Relaxed crystal structures

Na2PtIn (P63/mmc), relaxed in r2SCAN:
{"group": "P6_3/mmc", "cell": {"a": 4.708, "c": 9.323}, "sites": [["Na", "4f", "1/3", "2/3", 0.575], ["Pt", "2c", "1/3", "2/3", 0.25], ["In", "2b", 0, 0, 0.25]]}

Na4PtIn (P63/mmc), relaxed in r2SCAN:
{"group": "P6_3/mmc", "cell": {"a": 4.734, "c": 17.749}, "sites": [["Pt", "2c", "1/3", "2/3", 0.25], ["In", "2b", 0, 0, 0.25], ["Na", "4f", "1/3", "2/3", 0.6649], ["Na", "4f", "1/3", "2/3", 0.4254]]}

Na3PtIn (P-6m2), relaxed in r2SCAN:
{"group": "P-6m2", "cell": {"a": 4.757, "c": 6.456}, "sites": [["In", "1a", 0, 0, 0], ["Pt", "1c", "1/3", "2/3", 0], ["Na", "2i", "2/3", "1/3", 0.2248], ["Na", "1d", "1/3", "2/3", 0.5]]}

Cs3Pt3In5 (P-6m2), relaxed in r2SCAN:
{"group": "P-6m2", "cell": {"a": 5.539, "c": 18.558}, "sites": [["In", "1a", 0, 0, 0], ["Pt", "3j", 0.5, 0.5, 0], ["In", "2h", "1/3", "2/3", 0.1249], ["In", "2i", "2/3", "1/3", 0.1249], ["Cs", "2g", 0, 0, 0.2503], ["Cs", "1d", "1/3", "2/3", 0.5]]}

K3PtIn (P-6m2), relaxed in r2SCAN:
{"group": "P-6m2", "cell": {"a": 4.597, "c": 12.889}, "sites": [["In", "1a", 0, 0, 0], ["Pt", "1c", "1/3", "2/3", 0], ["K", "2i", "2/3", "1/3", 0.181], ["K", "1d", "1/3", "2/3", 0.5]]}

K3PtIn (P-3m1), relaxed in r2SCAN:
{"group": "P-3m1", "cell": {"a": 4.567, "c": 26.114}, "sites": [["K", "1a", 0, 0, 0], ["Pt", "2d", "1/3", "2/3", 0.1], ["In", "2d", "1/3", "2/3", 0.9042], ["K", "2c", 0, 0, 0.1874], ["K", "2d", "1/3", "2/3", 0.3477], ["K", "1b", 0, 0, 0.5]]}

Rb3PtIn (P-6m2), relaxed in r2SCAN:
{"group": "P-6m2", "cell": {"a": 4.639, "c": 14.228}, "sites": [["In", "1a", 0, 0, 0], ["Pt", "1c", "1/3", "2/3", 0], ["Rb", "2i", "2/3", "1/3", 0.1761], ["Rb", "1d", "1/3", "2/3", 0.5]]}

Cs9Pt3In5 (P-6m2), relaxed in r2SCAN:
{"group": "P-6m2", "cell": {"a": 5.541, "c": 46.542}, "sites": [["In", "1a", 0, 0, 0], ["Pt", "3j", 0.5, 0.5, 0], ["In", "2h", "1/3", "2/3", 0.0498], ["In", "2i", "2/3", "1/3", 0.0498], ["Cs", "2g", 0, 0, 0.1003], ["Cs", "2h", "1/3", "2/3", 0.205], ["Cs", "2g", 0, 0, 0.3029], ["Cs", "2h", "1/3", "2/3", 0.4015], ["Cs", "1b", 0, 0, 0.5]]}

Li2PtIn (F-43m), relaxed in PBEsol:
{"group": "F-43m", "cell": {"a": 6.293}, "sites": [["In", "4a", 0, 0, 0], ["Li", "4b", 0.5, 0.5, 0.5], ["Pt", "4c", 0.25, 0.25, 0.25], ["Li", "4d", 0.75, 0.75, 0.75]]}

Li2PtIn (P63/mmc), relaxed in r2SCAN:
{"group": "P6_3/mmc", "cell": {"a": 4.604, "c": 7.674}, "sites": [["Li", "4f", "1/3", "2/3", 0.5793], ["Pt", "2c", "1/3", "2/3", 0.25], ["In", "2b", 0, 0, 0.25]]}

Li2PtIn (P4/nmm), relaxed in r2SCAN:
{"group": "P4/nmm", "origin": 2, "cell": {"a": 4.661, "c": 5.965}, "sites": [["In", "2a", 0.75, 0.25, 0], ["Li", "2b", 0.75, 0.25, 0.5], ["Pt", "2c", 0.25, 0.25, 0.2404], ["Li", "2c", 0.25, 0.25, 0.7013]]}
